Relaxed point defects in ZrO2 (P21/c)

Each is one defect in a periodic cell, named by the atoms that it adds and removes. Nearby atoms may have rearranged, and its site needn't be the most stable one. Unless it was free, the lattice is the bulk crystal's, which may come from another functional.

P in place of one Zr atom (O48PZr23, charge +1), loosely relaxed in r2SCAN:
72
Lattice="6.0163 -5.2254 -5.2712 6.0163 5.2254 -5.2712 3.4307 0 10.5131" pbc="T T T"
O 8.612 0.933 -7.158
Zr 10.242 -0.332 -6.764
Zr 7.418 2.353 -6.427
O 9.003 -1.749 -5.954
O 10.937 1.278 -5.508
O 6.23 -1.187 -5.167
O 11.352 -1.304 -5.073
O 6.359 4.545 -4.688
O 8.138 1.702 -4.488
O 7.893 -3.739 -4.436
Zr 9.791 2.858 -4.191
Zr 9.834 -2.421 -4.114
Zr 4.741 2.899 -4.077
Zr 6.919 0.218 -3.754
Zr 12.069 0.223 -3.786
O 8.598 -0.974 -3.408
O 5.687 -4.09 -3.06
O 5.36 1.257 -2.772
O 10.481 1.337 -2.831
O 5.79 -1.436 -2.535
O 10.984 -1.352 -2.508
O 5.694 3.728 -2.348
O 7.665 -4.423 -2.035
O 12.813 0.948 -1.926
O 2.553 0.911 -1.849
O 7.699 0.872 -1.848
Zr 4.248 -0.237 -1.551
Zr 9.413 -0.229 -1.544
Zr 14.553 -0.099 -1.535
Zr 6.502 -2.858 -1.179
Zr 6.502 2.335 -1.076
O 8.21 -1.758 -0.837
O 3.031 -1.692 -0.761
O 8.186 3.523 -0.779
O 10.074 1.273 -0.158
O 4.896 1.247 -0.106
O 5.4 -1.305 0.107
O 10.544 -1.274 0.1
O 7.315 -3.61 0.658
O 12.443 1.664 0.728
O 7.265 1.688 0.812
Zr 8.968 -2.406 1.063
Zr 8.951 2.853 1.141
Zr 6.048 0.209 1.515
Zr 11.212 0.212 1.481
P 1.161 0.309 1.651
O 7.728 -0.957 1.847
O 2.442 -0.785 1.82
O 12.862 -0.968 1.895
O 7.752 4.325 1.864
O 9.69 -3.907 2.383
O 4.472 1.326 2.509
O 9.667 1.322 2.472
O 4.841 -1.334 2.732
O 10.084 -1.343 2.722
O 10.085 3.891 2.855
O 6.849 0.948 3.388
Zr 8.53 -0.197 3.727
Zr 3.405 -0.222 3.778
Zr 5.611 -2.823 4.148
Zr 10.736 -2.847 4.066
Zr 5.708 2.425 4.173
O 7.237 -1.595 4.493
O 7.478 3.585 4.551
O 9.008 -3.636 4.79
O 4.124 1.278 5.085
O 9.25 1.403 5.114
O 4.504 -1.281 5.421
O 6.463 1.734 6.053
Zr 8.149 -2.439 6.283
Zr 5.267 0.222 6.758
O 6.894 -0.967 7.117

P in place of one Zr atom (O48PZr23, charge -1), loosely relaxed in r2SCAN:
72
Lattice="6.0163 -5.2254 -5.2712 6.0163 5.2254 -5.2712 3.4307 0 10.5131" pbc="T T T"
O 8.458 0.812 -7.045
Zr 10.258 -0.224 -6.823
Zr 7.308 -2.857 -6.391
Zr 7.31 2.42 -6.376
O 9.041 -1.762 -6.019
O 10.895 1.268 -5.305
O 6.166 3.826 -5.321
O 6.272 -1.297 -5.143
O 11.416 -1.263 -5.132
O 8.135 -3.589 -4.412
O 8.067 1.806 -4.402
Zr 9.877 -2.357 -4.166
Zr 9.822 2.804 -4.188
Zr 6.902 0.207 -3.757
Zr 12.073 0.219 -3.727
O 8.653 -0.881 -3.454
O 5.345 1.293 -2.773
O 10.483 1.351 -2.743
O 5.157 -3.769 -2.569
O 5.879 -1.324 -2.529
O 10.971 -1.326 -2.518
O 5.682 3.766 -2.439
O 7.749 -4.277 -2.025
O 12.847 0.921 -1.881
O 2.528 0.863 -1.819
O 7.678 0.882 -1.829
Zr 4.254 -0.231 -1.554
Zr 9.38 -0.224 -1.529
Zr 14.603 -0.216 -1.534
Zr 6.414 -2.833 -1.123
Zr 6.47 2.387 -1.138
O 8.215 3.541 -0.866
O 3.072 -1.76 -0.814
O 8.193 -1.747 -0.839
O 4.916 1.263 -0.128
O 10.056 1.271 -0.129
O 5.401 -1.287 0.097
O 10.507 -1.276 0.118
O 7.286 -3.588 0.693
O 7.251 1.734 0.792
O 12.384 1.713 0.796
Zr 8.957 -2.412 1.069
Zr 8.973 2.84 1.081
Zr 6.069 0.232 1.507
Zr 11.192 0.215 1.536
P 1.446 0.379 1.676
O 7.749 -0.925 1.807
O 12.882 -0.896 1.824
O 2.728 -0.671 1.758
O 7.775 4.315 1.828
O 9.676 -3.905 2.431
O 4.512 1.363 2.504
O 9.595 1.352 2.492
O 10.074 -1.371 2.737
O 4.942 -1.347 2.736
O 10.152 3.881 2.668
O 6.824 0.897 3.412
Zr 8.529 -0.243 3.743
Zr 3.478 -0.218 3.767
Zr 5.64 -2.85 4.162
Zr 5.657 2.418 4.162
O 7.3 -1.683 4.467
O 7.247 3.604 4.477
O 9.096 -3.825 4.961
O 9.2 1.214 5.133
O 4.072 1.266 5.117
O 4.544 -1.268 5.356
O 6.418 1.728 6.047
Zr 8.159 -2.484 6.367
Zr 8.156 2.894 6.353
Zr 5.253 0.21 6.768
O 6.953 -0.913 7.075

P in place of one Zr atom (O48PZr23, atomic moments summing to 0.7 μB), loosely relaxed in r2SCAN:
72
Lattice="6.0163 -5.2254 -5.2712 6.0163 5.2254 -5.2712 3.4307 0 10.5131" pbc="T T T"
O 8.476 0.831 -7.056
Zr 10.256 -0.232 -6.832
Zr 7.312 2.426 -6.375
O 9.039 -1.785 -6.011
O 10.885 1.275 -5.329
O 6.217 3.899 -5.26
O 6.265 -1.283 -5.152
O 11.411 -1.266 -5.141
O 8.05 -3.634 -4.389
O 8.07 1.796 -4.403
Zr 9.896 -2.347 -4.17
Zr 9.832 2.76 -4.207
Zr 6.897 0.206 -3.757
Zr 12.095 0.208 -3.735
O 8.641 -0.905 -3.459
O 5.347 1.312 -2.769
O 10.494 1.327 -2.756
O 5.231 -3.803 -2.616
O 5.858 -1.317 -2.53
O 10.982 -1.342 -2.53
O 5.736 3.808 -2.463
O 7.709 -4.329 -2.029
O 12.859 0.923 -1.892
O 2.508 0.868 -1.806
O 7.678 0.873 -1.83
Zr 4.237 -0.217 -1.553
Zr 9.383 -0.23 -1.54
Zr 14.614 -0.208 -1.531
Zr 6.392 -2.794 -1.118
Zr 6.473 2.39 -1.146
O 8.2 -1.777 -0.868
O 8.22 3.538 -0.865
O 3.076 -1.764 -0.81
O 4.9 1.268 -0.127
O 10.059 1.266 -0.137
O 5.398 -1.288 0.095
O 10.505 -1.28 0.108
O 7.285 -3.598 0.667
O 7.241 1.736 0.786
O 12.395 1.701 0.787
Zr 8.946 -2.41 1.058
Zr 8.972 2.831 1.087
Zr 6.056 0.237 1.498
Zr 11.187 0.215 1.532
O 2.605 -0.715 1.748
P 1.538 0.41 1.75
O 7.731 -0.929 1.8
O 12.882 -0.908 1.834
O 7.781 4.31 1.825
O 9.666 -3.894 2.429
O 4.458 1.339 2.498
O 9.596 1.345 2.49
O 4.89 -1.36 2.717
O 10.064 -1.361 2.729
O 10.143 3.877 2.687
O 6.8 0.89 3.402
Zr 8.519 -0.23 3.739
Zr 3.511 -0.243 3.809
Zr 10.71 -2.835 4.095
Zr 5.645 -2.864 4.16
Zr 5.659 2.417 4.168
O 7.293 -1.682 4.46
O 7.29 3.583 4.472
O 9.106 -3.826 4.974
O 9.198 1.245 5.128
O 4.072 1.256 5.12
O 4.554 -1.276 5.365
O 6.416 1.733 6.047
Zr 8.156 -2.474 6.357
Zr 8.173 2.901 6.354
Zr 5.255 0.218 6.773
O 6.944 -0.909 7.081

P in place of one Zr atom (O48PZr23, charge +1), loosely relaxed in HSE06:
72
Lattice="6.0163 -5.2254 -5.2712 6.0163 5.2254 -5.2712 3.4307 0 10.5131" pbc="T T T"
O 8.615 0.932 -7.17
Zr 10.232 -0.342 -6.755
Zr 7.429 2.344 -6.432
O 8.997 -1.753 -5.939
O 10.947 1.273 -5.518
O 6.22 -1.178 -5.166
O 11.343 -1.304 -5.061
O 6.363 4.556 -4.659
O 8.15 1.693 -4.502
O 7.895 -3.748 -4.438
Zr 9.789 2.859 -4.196
Zr 9.836 -2.42 -4.11
Zr 4.735 2.899 -4.073
Zr 6.93 0.221 -3.755
Zr 12.074 0.225 -3.78
O 8.598 -0.983 -3.396
O 5.708 -4.081 -3.069
O 5.37 1.246 -2.78
O 10.492 1.337 -2.838
O 5.779 -1.442 -2.531
O 10.977 -1.352 -2.496
O 5.661 3.706 -2.328
O 7.67 -4.413 -2.046
O 2.557 0.92 -1.863
O 7.707 0.879 -1.861
O 12.821 0.959 -1.937
Zr 4.242 -0.241 -1.555
Zr 9.411 -0.229 -1.547
Zr 14.55 -0.097 -1.539
Zr 6.502 -2.859 -1.175
Zr 6.505 2.329 -1.076
O 3.029 -1.69 -0.754
O 8.203 -1.749 -0.823
O 8.179 3.531 -0.769
O 10.087 1.272 -0.165
O 4.905 1.247 -0.112
O 5.389 -1.303 0.114
O 10.535 -1.276 0.106
O 7.32 -3.617 0.651
O 12.453 1.655 0.715
O 7.271 1.678 0.798
Zr 8.962 -2.402 1.06
Zr 8.945 2.855 1.135
Zr 6.049 0.211 1.515
Zr 11.218 0.212 1.48
P 1.166 0.318 1.657
O 2.431 -0.777 1.833
O 7.721 -0.961 1.855
O 12.855 -0.979 1.91
O 7.747 4.317 1.876
O 9.697 -3.906 2.374
O 4.481 1.323 2.5
O 9.677 1.321 2.462
O 4.827 -1.336 2.738
O 10.076 -1.343 2.726
O 10.076 3.887 2.867
O 6.855 0.96 3.377
Zr 8.525 -0.197 3.72
Zr 3.399 -0.221 3.773
Zr 10.736 -2.847 4.062
Zr 5.615 -2.826 4.153
Zr 5.71 2.423 4.18
O 7.232 -1.588 4.499
O 7.476 3.599 4.569
O 9.012 -3.627 4.776
O 4.132 1.277 5.078
O 9.26 1.411 5.107
O 4.494 -1.28 5.426
O 6.468 1.73 6.044
Zr 8.149 -2.434 6.271
Zr 5.271 0.223 6.759
O 6.888 -0.972 7.125

P in place of one Zr atom (O48PZr23, atomic moments summing to 0.7 μB), loosely relaxed in HSE06:
72
Lattice="6.0163 -5.2254 -5.2712 6.0163 5.2254 -5.2712 3.4307 0 10.5131" pbc="T T T"
O 8.48 0.844 -7.075
Zr 10.25 -0.227 -6.841
Zr 7.312 2.426 -6.371
O 9.032 -1.776 -6
O 10.894 1.277 -5.327
O 6.193 3.872 -5.276
O 6.254 -1.29 -5.147
O 11.403 -1.26 -5.137
O 8.072 -3.638 -4.397
O 8.082 1.779 -4.419
Zr 9.899 -2.342 -4.173
Zr 9.835 2.749 -4.215
Zr 6.9 0.203 -3.754
Zr 12.099 0.212 -3.729
O 8.639 -0.913 -3.446
O 5.357 1.309 -2.773
O 10.504 1.323 -2.756
O 5.229 -3.79 -2.606
O 5.851 -1.312 -2.527
O 10.973 -1.341 -2.526
O 5.706 3.791 -2.45
O 7.723 -4.317 -2.028
O 12.863 0.927 -1.899
O 2.515 0.881 -1.82
O 7.685 0.885 -1.843
Zr 4.234 -0.216 -1.56
Zr 9.378 -0.229 -1.542
Zr 14.607 -0.215 -1.532
Zr 6.386 -2.788 -1.111
Zr 6.477 2.39 -1.145
O 8.219 3.549 -0.854
O 3.073 -1.755 -0.801
O 8.186 -1.76 -0.849
O 4.914 1.269 -0.131
O 10.068 1.266 -0.14
O 5.39 -1.287 0.097
O 10.493 -1.28 0.112
O 7.283 -3.597 0.663
O 7.247 1.729 0.775
O 12.402 1.69 0.771
Zr 8.94 -2.409 1.056
Zr 8.968 2.831 1.085
Zr 6.065 0.24 1.501
Zr 11.19 0.217 1.532
O 7.728 -0.934 1.808
O 12.875 -0.912 1.84
O 2.615 -0.72 1.76
P 1.556 0.414 1.755
O 7.776 4.303 1.835
O 9.672 -3.892 2.425
O 4.472 1.336 2.492
O 9.602 1.346 2.484
O 4.885 -1.363 2.722
O 10.055 -1.358 2.732
O 10.132 3.879 2.688
O 6.807 0.9 3.392
Zr 8.513 -0.232 3.737
Zr 3.518 -0.247 3.811
Zr 10.709 -2.832 4.091
Zr 5.65 -2.868 4.162
Zr 5.662 2.417 4.172
O 7.289 -1.677 4.469
O 7.273 3.59 4.481
O 9.111 -3.822 4.964
O 9.211 1.234 5.123
O 4.081 1.253 5.117
O 4.546 -1.276 5.368
O 6.419 1.723 6.036
Zr 8.163 2.898 6.35
Zr 8.15 -2.475 6.356
Zr 5.256 0.22 6.78
O 6.936 -0.915 7.091

P in place of one Zr atom (O48PZr23, charge -1), relaxed in HSE06:
72
Lattice="6.0163 -5.2254 -5.2712 6.0163 5.2254 -5.2712 3.4307 0 10.5131" pbc="T T T"
O 8.462 0.824 -7.063
Zr 10.25 -0.222 -6.827
Zr 7.308 -2.855 -6.388
Zr 7.31 2.419 -6.374
O 9.036 -1.756 -6.005
O 10.906 1.274 -5.304
O 6.14 3.802 -5.339
O 6.262 -1.304 -5.134
O 11.408 -1.261 -5.125
O 8.155 -3.602 -4.413
O 8.077 1.796 -4.414
Zr 9.88 -2.353 -4.166
Zr 9.824 2.801 -4.196
Zr 6.905 0.204 -3.753
Zr 12.078 0.222 -3.724
O 8.648 -0.892 -3.441
O 5.355 1.287 -2.778
O 10.494 1.351 -2.747
O 5.153 -3.756 -2.557
O 5.871 -1.32 -2.523
O 10.963 -1.322 -2.513
O 5.649 3.747 -2.427
O 7.764 -4.265 -2.046
O 12.854 0.935 -1.897
O 2.533 0.875 -1.829
O 7.685 0.892 -1.841
Zr 4.249 -0.23 -1.556
Zr 9.376 -0.222 -1.533
Zr 14.597 -0.219 -1.539
Zr 6.414 -2.828 -1.12
Zr 6.471 2.385 -1.137
O 8.21 3.552 -0.856
O 3.067 -1.753 -0.803
O 8.187 -1.734 -0.826
O 4.929 1.264 -0.133
O 10.066 1.272 -0.135
O 5.394 -1.288 0.1
O 10.495 -1.276 0.123
O 7.294 -3.599 0.677
O 7.259 1.724 0.779
O 12.394 1.697 0.78
Zr 8.952 -2.41 1.065
Zr 8.97 2.841 1.079
Zr 6.073 0.235 1.51
Zr 11.192 0.215 1.538
P 1.472 0.385 1.68
O 7.739 -0.937 1.819
O 12.875 -0.902 1.833
O 2.735 -0.663 1.768
O 7.767 4.303 1.84
O 9.684 -3.903 2.425
O 4.528 1.365 2.5
O 9.603 1.351 2.484
O 10.064 -1.37 2.745
O 4.932 -1.347 2.743
O 10.14 3.883 2.672
O 6.835 0.908 3.401
Zr 8.525 -0.246 3.743
Zr 3.481 -0.218 3.769
Zr 5.643 -2.852 4.164
Zr 5.66 2.417 4.164
O 7.293 -1.675 4.479
O 7.232 3.617 4.489
O 9.1 -3.82 4.949
O 9.216 1.204 5.128
O 4.081 1.265 5.112
O 4.535 -1.268 5.361
O 6.42 1.716 6.033
Zr 8.155 -2.485 6.366
Zr 8.146 2.889 6.351
Zr 5.254 0.21 6.774
O 6.943 -0.922 7.092

Nb in place of one Zr atom (NbO48Zr23, charge +1), loosely relaxed in HSE06:
72
Lattice="6.0163 -5.2254 -5.2712 6.0163 5.2254 -5.2712 3.4307 0 10.5131" pbc="T T T"
O 8.557 0.895 -7.107
Zr 10.255 -0.238 -6.801
Zr 7.341 -2.82 -6.394
Zr 7.369 2.386 -6.377
O 9.067 -1.748 -6.051
O 10.929 1.281 -5.42
O 6.247 -1.271 -5.151
O 11.397 -1.268 -5.157
O 6.289 4.026 -5.08
O 8.115 1.73 -4.467
O 8.076 -3.564 -4.427
Zr 9.862 -2.386 -4.159
Zr 9.828 2.824 -4.191
Zr 12.084 0.224 -3.756
Zr 6.924 0.217 -3.739
O 8.636 -0.909 -3.446
O 5.406 -3.92 -2.811
O 10.511 1.341 -2.782
O 5.357 1.352 -2.752
O 5.802 -1.355 -2.52
O 10.981 -1.348 -2.532
O 5.845 3.909 -2.52
O 7.642 -4.373 -1.89
O 12.84 0.893 -1.856
O 2.519 0.892 -1.818
O 7.682 0.876 -1.841
Zr 14.55 -0.212 -1.561
Zr 4.244 -0.209 -1.533
Zr 9.407 -0.219 -1.548
Zr 6.49 -2.815 -1.111
Zr 6.503 2.391 -1.111
O 3.062 -1.726 -0.803
O 8.218 -1.744 -0.828
O 8.22 3.498 -0.824
O 4.914 1.274 -0.121
O 10.079 1.271 -0.143
O 5.388 -1.27 0.112
O 10.541 -1.269 0.099
O 7.256 -3.508 0.764
O 7.246 1.734 0.79
O 12.41 1.723 0.772
Zr 8.968 -2.389 1.082
Zr 8.973 2.831 1.089
Nb 0.917 0.247 1.518
Zr 6.06 0.223 1.517
Zr 11.217 0.219 1.504
O 2.536 -0.85 1.793
O 7.774 -0.888 1.814
O 12.933 -0.897 1.826
O 7.785 4.344 1.814
O 9.638 -3.874 2.499
O 4.476 1.343 2.507
O 9.652 1.339 2.489
O 4.895 -1.338 2.731
O 10.111 -1.342 2.734
O 10.104 3.883 2.756
O 6.812 0.882 3.423
Zr 3.384 -0.213 3.739
Zr 8.538 -0.209 3.713
Zr 5.621 -2.83 4.146
Zr 5.64 2.395 4.16
O 7.352 -1.731 4.441
O 7.388 3.491 4.456
O 4.057 1.266 5.131
O 9.223 1.288 5.124
O 9.246 -3.97 5.152
O 4.526 -1.267 5.379
O 6.386 1.738 6.062
Zr 8.094 -2.378 6.336
Zr 8.112 2.835 6.363
Zr 5.197 0.223 6.787
O 6.915 -0.877 7.079

Nb in place of one Zr atom (NbO48Zr23, charge -1, atomic moments summing to 1.7 μB), relaxed in HSE06:
72
Lattice="6.0163 -5.2254 -5.2712 6.0163 5.2254 -5.2712 3.4307 0 10.5131" pbc="T T T"
O 8.514 0.854 -7.08
Zr 10.277 -0.208 -6.811
Zr 7.346 2.404 -6.373
Zr 7.371 -2.855 -6.349
O 9.086 -1.736 -6.097
O 10.939 1.263 -5.373
O 11.412 -1.265 -5.16
O 6.249 3.913 -5.209
O 6.254 -1.27 -5.147
O 8.121 -3.442 -4.482
O 8.097 1.744 -4.46
Zr 9.809 -2.398 -4.189
Zr 9.826 2.845 -4.171
Zr 6.922 0.221 -3.748
Zr 12.068 0.218 -3.743
O 8.662 -0.849 -3.456
O 5.355 1.338 -2.768
O 10.507 1.352 -2.755
O 5.26 -3.858 -2.698
O 5.836 -1.341 -2.521
O 10.972 -1.338 -2.517
O 5.799 3.848 -2.511
O 7.675 -4.327 -1.831
O 2.538 0.869 -1.84
O 7.676 0.88 -1.832
O 12.837 0.886 -1.845
Zr 14.573 -0.218 -1.552
Zr 4.256 -0.227 -1.544
Zr 9.4 -0.216 -1.541
Zr 6.483 -2.838 -1.111
Zr 6.482 2.394 -1.116
O 3.082 -1.755 -0.829
O 8.219 -1.732 -0.817
O 8.213 3.496 -0.821
O 4.928 1.264 -0.135
O 10.071 1.271 -0.135
O 5.395 -1.266 0.111
O 10.54 -1.267 0.111
O 7.251 -3.497 0.797
O 7.249 1.735 0.796
O 12.388 1.741 0.795
Zr 8.976 -2.396 1.089
Zr 8.974 2.84 1.079
Zr 6.062 0.222 1.517
Zr 11.215 0.217 1.522
Nb 0.859 0.218 1.562
O 2.65 -0.89 1.818
O 7.784 -0.883 1.81
O 12.928 -0.879 1.802
O 7.782 4.341 1.816
O 9.655 -3.893 2.489
O 4.497 1.347 2.498
O 9.635 1.349 2.491
O 10.102 -1.352 2.739
O 4.969 -1.34 2.745
O 10.121 3.882 2.709
O 6.821 0.886 3.423
Zr 3.377 -0.214 3.699
Zr 8.545 -0.227 3.722
Zr 5.632 -2.831 4.157
Zr 5.631 2.396 4.152
O 7.353 -1.731 4.443
O 7.338 3.514 4.444
O 9.172 -3.941 5.121
O 4.062 1.273 5.128
O 9.209 1.259 5.12
O 4.526 -1.264 5.363
O 6.393 1.738 6.049
Zr 8.13 2.861 6.341
Zr 8.134 -2.416 6.355
Zr 5.215 0.22 6.768
O 6.937 -0.881 7.062

Cl in place of one O atom (ClO47Zr24, charge -1), relaxed in r2SCAN:
72
Lattice="6.0163 -5.2254 -5.2712 6.0163 5.2254 -5.2712 3.4307 0 10.5131" pbc="T T T"
O 8.574 0.906 -7.113
Zr 10.359 -0.19 -6.801
Zr 7.363 -2.84 -6.413
Zr 7.361 2.376 -6.391
O 9.092 -1.708 -6.099
O 10.729 1.291 -5.294
O 11.437 -1.312 -5.174
O 6.245 3.961 -5.182
O 6.287 -1.291 -5.149
O 8.192 -3.652 -4.695
O 8.049 1.765 -4.465
Zr 9.825 -2.415 -4.221
Zr 9.781 2.826 -4.126
Zr 12.055 0.205 -3.791
Zr 6.909 0.219 -3.739
O 8.616 -0.896 -3.457
O 5.332 -3.867 -2.784
O 5.328 1.343 -2.771
O 10.486 1.329 -2.733
O 10.964 -1.355 -2.552
O 5.849 3.852 -2.566
O 5.767 -1.304 -2.492
Cl 8.226 -3.545 -2.153
O 2.54 0.926 -1.936
O 12.838 0.852 -1.864
O 7.713 0.951 -1.9
Zr 14.563 -0.222 -1.583
Zr 4.212 -0.185 -1.537
Zr 9.381 -0.238 -1.542
Zr 6.498 2.389 -1.135
Zr 6.289 -2.777 -0.964
O 3.022 -1.689 -0.79
O 8.215 3.517 -0.79
O 8.039 -1.459 -0.618
O 4.943 1.278 -0.166
O 10.085 1.24 -0.122
O 10.553 -1.304 0.074
O 5.301 -1.238 0.156
O 7.212 -3.454 0.825
O 7.3 1.684 0.761
O 12.418 1.709 0.786
Zr 8.958 -2.359 1.079
Zr 8.986 2.815 1.094
Zr 0.857 0.192 1.469
Zr 6.121 0.207 1.497
Zr 11.236 0.203 1.515
O 12.966 -0.882 1.781
O 7.785 4.332 1.782
O 2.576 -0.882 1.924
O 7.771 -0.945 1.926
O 4.649 1.294 2.446
O 9.623 -3.881 2.477
O 9.647 1.33 2.501
O 10.141 -1.334 2.706
O 10.12 3.882 2.715
O 5.002 -1.393 2.751
O 6.873 0.878 3.443
Zr 3.513 -0.329 3.744
Zr 8.56 -0.242 3.746
Zr 5.648 2.382 4.11
Zr 5.659 -2.892 4.157
O 7.367 3.481 4.405
O 7.362 -1.747 4.465
O 9.185 -3.95 5.105
O 4.081 1.232 5.124
O 9.206 1.26 5.126
O 4.565 -1.323 5.373
O 6.391 1.733 6.028
Zr 8.105 2.817 6.334
Zr 8.125 -2.384 6.364
Zr 5.195 0.221 6.747
O 6.894 -0.893 7.058

Cl in place of one O atom (ClO47Zr24, atomic moments summing to 0.7 μB), loosely relaxed in r2SCAN:
72
Lattice="6.0163 -5.2254 -5.2712 6.0163 5.2254 -5.2712 3.4307 0 10.5131" pbc="T T T"
O 8.57 0.905 -7.124
Zr 10.302 -0.206 -6.809
Zr 7.347 -2.831 -6.415
Zr 7.359 2.373 -6.4
O 9.072 -1.703 -6.085
O 10.775 1.283 -5.326
O 11.417 -1.278 -5.174
O 6.251 3.949 -5.191
O 6.276 -1.298 -5.137
O 8.189 -3.658 -4.682
O 8.068 1.739 -4.483
Zr 9.823 -2.418 -4.208
Zr 9.774 2.818 -4.134
Zr 12.047 0.207 -3.769
Zr 6.906 0.22 -3.74
O 8.603 -0.925 -3.437
O 5.4 -3.884 -2.761
O 5.337 1.367 -2.769
O 10.488 1.324 -2.742
O 5.866 3.906 -2.55
O 10.956 -1.358 -2.546
O 5.761 -1.286 -2.493
Cl 8.163 -3.644 -2.093
O 2.535 0.941 -1.931
O 12.845 0.856 -1.872
O 7.72 0.973 -1.904
Zr 14.56 -0.232 -1.592
Zr 4.2 -0.162 -1.534
Zr 9.373 -0.235 -1.538
Zr 6.508 2.414 -1.141
Zr 6.272 -2.704 -0.959
O 3.021 -1.687 -0.793
O 8.214 3.582 -0.788
O 8.03 -1.461 -0.622
O 4.955 1.304 -0.171
O 10.088 1.246 -0.127
O 10.538 -1.311 0.079
O 5.283 -1.213 0.164
O 7.312 1.698 0.743
O 7.22 -3.5 0.787
O 12.433 1.687 0.787
Zr 8.951 -2.371 1.08
Zr 8.992 2.824 1.092
Zr 0.86 0.182 1.413
Zr 6.134 0.227 1.49
Zr 11.218 0.196 1.504
O 12.953 -0.897 1.798
O 7.767 4.312 1.801
O 7.763 -0.956 1.923
O 2.584 -0.898 1.918
O 4.633 1.29 2.447
O 9.621 -3.882 2.474
O 9.647 1.331 2.493
O 5.028 -1.405 2.745
O 10.132 -1.332 2.713
O 10.119 3.882 2.71
O 6.874 0.888 3.426
Zr 3.58 -0.354 3.743
Zr 8.554 -0.243 3.748
Zr 5.651 2.386 4.114
Zr 5.672 -2.9 4.161
O 7.358 3.495 4.422
O 7.365 -1.748 4.479
O 9.194 -3.963 5.102
O 4.097 1.219 5.119
O 9.209 1.261 5.123
O 4.587 -1.332 5.376
O 6.403 1.725 6.023
Zr 8.101 2.82 6.334
Zr 8.113 -2.389 6.376
Zr 5.2 0.226 6.751
O 6.896 -0.893 7.068

Cl in place of one O atom (ClO95Zr48, charge +1), relaxed in r2SCAN:
144
Lattice="-4.2926 10.4509 -5.2517 -4.2926 -10.4509 -5.2517 -6.8782 0 10.5326" pbc="T T T"
Zr -7.703 0.153 -9.063
O -9.178 1.39 -7.992
O -8.77 -1.374 -7.804
O -6.946 -4.415 -7.047
Zr -10.338 -0.205 -6.781
Cl -7.139 0.516 -6.517
Zr -8.064 -2.84 -6.369
Zr -8.28 2.648 -6.249
O -6.189 -1.915 -6.149
O -6.4 3.409 -6.104
O -4.53 -9.209 -5.377
O -4.504 1.215 -5.36
O -4.534 6.482 -5.372
O -4.493 -4.002 -5.35
O -9.738 1.314 -5.346
O -9.193 -1.25 -5.154
O -7.364 -3.447 -4.421
Zr -10.771 -2.376 -4.155
Zr -5.614 -2.404 -4.164
O -7.506 1.96 -4.235
Zr -5.63 8.04 -4.154
Zr -5.64 -7.612 -4.147
Zr -5.659 2.828 -4.125
Zr -8.562 -4.991 -3.743
Zr -3.385 -5.014 -3.719
Zr -8.542 0.246 -3.724
Zr -3.37 0.225 -3.715
Zr -3.391 5.42 -3.736
Zr -8.536 5.49 -3.688
O -6.823 -6.068 -3.458
O -6.774 -0.81 -3.515
O -6.762 4.451 -3.483
O -11.959 -0.859 -3.429
O -10.133 -3.866 -2.739
O -4.967 -3.859 -2.736
O -10.139 1.348 -2.71
O -4.97 1.35 -2.739
O -4.945 6.569 -2.741
O -4.535 -6.495 -2.496
O -9.628 -1.329 -2.52
O -4.474 -1.337 -2.526
O -9.626 3.886 -2.497
O -4.484 3.87 -2.52
O -2.652 -4.384 -1.778
O -7.832 -4.337 -1.812
O -7.821 0.814 -1.762
O -12.958 0.855 -1.76
O -2.636 0.862 -1.809
O -7.789 6.102 -1.782
Zr -6.129 -5.369 -1.525
Zr -11.21 -0.213 -1.508
Zr -6.057 -0.216 -1.53
Zr -6.043 5.023 -1.527
Zr -8.993 -2.801 -1.094
Zr -3.822 -2.815 -1.106
Zr -8.959 2.396 -1.103
Zr -3.818 2.395 -1.104
Zr -8.973 7.634 -1.081
O -7.237 -6.959 -0.812
O -12.397 -1.753 -0.794
O -7.227 -1.762 -0.84
O -2.069 -1.759 -0.836
O -7.217 3.469 -0.848
O -2.069 3.457 -0.828
O -7.232 8.728 -0.821
O -10.554 -3.952 -0.102
O -5.399 -3.927 -0.107
O -10.54 1.271 -0.09
O -5.39 1.268 -0.115
O -10.535 6.483 -0.091
O -5.375 6.507 -0.124
O -10.059 -6.489 0.123
O -4.974 -6.415 0.147
O -10.067 -1.262 0.113
O -4.908 -1.257 0.107
O -10.057 3.946 0.134
O -4.904 3.966 0.107
O -8.246 -8.694 0.846
O -8.224 -3.477 0.833
O -3.094 -3.43 0.843
O -8.211 1.767 0.834
O -3.068 1.752 0.823
O -8.216 6.98 0.836
O -13.386 -3.481 0.853
O -13.391 1.72 0.922
Zr -6.53 -7.628 1.146
Zr -11.649 -2.412 1.109
Zr -6.482 -2.393 1.101
Zr -11.637 2.81 1.132
Zr -6.468 2.836 1.101
Zr -9.404 -5.01 1.533
Zr -9.359 0.228 1.503
Zr -4.247 0.217 1.527
Zr -9.39 5.437 1.534
O -7.675 -6.096 1.835
O -7.634 -0.841 1.789
O -2.484 -0.837 1.794
O -12.826 4.341 1.839
O -7.652 4.362 1.803
O -12.776 -0.843 1.869
O -10.976 -3.908 2.536
O -5.829 -3.87 2.536
O -10.974 1.293 2.548
O -5.817 1.352 2.519
O -10.978 6.544 2.537
O -10.368 -1.426 2.72
O -5.328 -1.339 2.745
O -5.332 3.889 2.74
O -10.489 -6.587 2.768
O -10.497 3.852 2.756
O -10.488 9.086 2.754
O -3.482 0.882 3.449
O -8.636 -4.408 3.47
O -8.667 0.836 3.47
O -8.652 6.075 3.465
Zr -6.909 -0.222 3.74
Zr -12.075 4.994 3.747
Zr -6.907 5.006 3.733
Zr -12.065 -5.46 3.752
Zr -6.894 -5.466 3.758
Zr -11.764 -0.358 3.764
Zr -9.838 -8.059 4.185
Zr -9.771 -2.914 4.186
Zr -9.82 2.396 4.183
Zr -4.678 2.398 4.153
Zr -9.828 7.594 4.161
O -8.059 -1.783 4.436
O -8.089 3.471 4.438
O -8.094 -6.997 4.473
O -6.255 1.265 5.146
O -10.923 -6.523 5.413
O -10.814 -1.315 5.393
O -5.759 -1.266 5.382
O -10.955 3.94 5.378
O -10.915 9.17 5.367
O -9.048 -3.512 6.11
O -9.075 1.754 6.102
Zr -7.327 -2.405 6.375
Zr -7.334 2.827 6.372
Zr -5.114 0.212 6.798
O -8.512 -0.868 7.067
O -8.522 4.353 7.069
O -6.684 1.337 7.783
Zr -7.779 -0.228 8.981
